Relaxed crystal structures

Ba3Ga4O6(AsO4)2 (P321), relaxed in r2SCAN:
{"group": "P321", "cell": {"a": 8.537, "c": 5.281}, "sites": [["Ba", "3e", 0.4155, 0, 0], ["As", "2d", "1/3", "2/3", 0.4802], ["Ga", "3f", 0.7741, 0, 0.5], ["Ga", "1a", 0, 0, 0], ["O", "2d", "1/3", "2/3", 0.7951], ["O", "6g", 0.0976, 0.2172, 0.7707], ["O", "6g", 0.1692, 0.6998, 0.3519]]}

Ba3Ga3Ge2NbO14 (P321), relaxed in r2SCAN:
{"group": "P321", "cell": {"a": 8.652, "c": 5.22}, "sites": [["Ba", "3e", 0.4258, 0, 0], ["Ge", "2d", "1/3", "2/3", 0.4824], ["Ga", "3f", 0.7495, 0, 0.5], ["Nb", "1a", 0, 0, 0], ["O", "2d", "1/3", "2/3", 0.8106], ["O", "6g", 0.1028, 0.2137, 0.772], ["O", "6g", 0.1683, 0.7042, 0.3431]]}

Na3Ga3WO6(AsO4)2 (P321), relaxed in r2SCAN:
{"group": "P321", "cell": {"a": 8.313, "c": 4.93}, "sites": [["Na", "3e", 0.4157, 0, 0], ["As", "2d", "1/3", "2/3", 0.4518], ["Ga", "3f", 0.7424, 0, 0.5], ["W", "1a", 0, 0, 0], ["O", "2d", "1/3", "2/3", 0.7848], ["O", "6g", 0.0908, 0.2148, 0.7708], ["O", "6g", 0.1539, 0.6804, 0.3074]]}

La3MgGa3Ge2O14 (P321), relaxed in r2SCAN:
{"group": "P321", "cell": {"a": 8.238, "c": 5.176}, "sites": [["La", "3e", 0.4052, 0, 0], ["Ge", "2d", "1/3", "2/3", 0.4662], ["Ga", "3f", 0.766, 0, 0.5], ["Mg", "1a", 0, 0, 0], ["O", "2d", "1/3", "2/3", 0.8008], ["O", "6g", 0.0832, 0.2303, 0.7547], ["O", "6g", 0.1502, 0.6837, 0.3145]]}

Ba3Ga3PaGe2O14 (P321), relaxed in r2SCAN:
{"group": "P321", "cell": {"a": 8.736, "c": 5.38}, "sites": [["Ba", "3e", 0.4344, 0, 0], ["Ge", "2d", "1/3", "2/3", 0.4803], ["Ga", "3f", 0.7385, 0, 0.5], ["Pa", "1a", 0, 0, 0], ["O", "2d", "1/3", "2/3", 0.7992], ["O", "6g", 0.1122, 0.2303, 0.7579], ["O", "6g", 0.1651, 0.6947, 0.3402]]}

Ba3Ga3Ge2TaO14 (P321), relaxed in r2SCAN:
{"group": "P321", "cell": {"a": 8.653, "c": 5.214}, "sites": [["Ba", "3e", 0.4263, 0, 0], ["Ge", "2d", "1/3", "2/3", 0.4827], ["Ga", "3f", 0.7497, 0, 0.5], ["Ta", "1a", 0, 0, 0], ["O", "2d", "1/3", "2/3", 0.8112], ["O", "6g", 0.1028, 0.2136, 0.7726], ["O", "6g", 0.1685, 0.7045, 0.3435]]}

Sr3Ga3Ge2NbO14 (P321), relaxed in PBEsol:
{"group": "P321", "cell": {"a": 8.362, "c": 5.109}, "sites": [["Sr", "3e", 0.4242, 0, 0], ["Ge", "2d", "1/3", "2/3", 0.468], ["Ga", "3f", 0.753, 0, 0.5], ["Nb", "1a", 0, 0, 0], ["O", "2d", "1/3", "2/3", 0.805], ["O", "6g", 0.0869, 0.2183, 0.7664], ["O", "6g", 0.1574, 0.6944, 0.3155]]}

Ba3Ga3Ti2NbO14 (P321), relaxed in PBEsol:
{"group": "P321", "cell": {"a": 8.751, "c": 5.133}, "sites": [["Ba", "3e", 0.4215, 0, 0], ["Ti", "2d", "1/3", "2/3", 0.4708], ["Ga", "3f", 0.756, 0, 0.5], ["Nb", "1a", 0, 0, 0], ["O", "2d", "1/3", "2/3", 0.8112], ["O", "6g", 0.092, 0.2108, 0.7695], ["O", "6g", 0.1609, 0.7044, 0.3378]]}

Ba3Ga3VSi2O14 (P321), relaxed in PBEsol:
{"group": "P321", "cell": {"a": 8.443, "c": 5.09}, "sites": [["Ba", "3e", 0.4257, 0, 0], ["Si", "2d", "1/3", "2/3", 0.481], ["Ga", "3f", 0.7531, 0, 0.5], ["V", "1a", 0, 0, 0], ["O", "2d", "1/3", "2/3", 0.7955], ["O", "6g", 0.0972, 0.2075, 0.7819], ["O", "6g", 0.1769, 0.7069, 0.3522]]}

Ra3Ga3NbSi2O14 (P321), relaxed in r2SCAN:
{"group": "P321", "cell": {"a": 8.654, "c": 5.265}, "sites": [["Ra", "3e", 0.431, 0, 0], ["Si", "2d", "1/3", "2/3", 0.4885], ["Ga", "3f", 0.7427, 0, 0.5], ["Nb", "1a", 0, 0, 0], ["O", "2d", "1/3", "2/3", 0.7912], ["O", "6g", 0.1139, 0.214, 0.7756], ["O", "6g", 0.1788, 0.7032, 0.3671]]}

Ba3Ga3Ge2NbO14 (P321), relaxed in PBEsol:
{"group": "P321", "cell": {"a": 8.613, "c": 5.203}, "sites": [["Ba", "3e", 0.4249, 0, 0], ["Ge", "2d", "1/3", "2/3", 0.4803], ["Ga", "3f", 0.7503, 0, 0.5], ["Nb", "1a", 0, 0, 0], ["O", "2d", "1/3", "2/3", 0.811], ["O", "6g", 0.1001, 0.2142, 0.7719], ["O", "6g", 0.167, 0.7037, 0.3363]]}
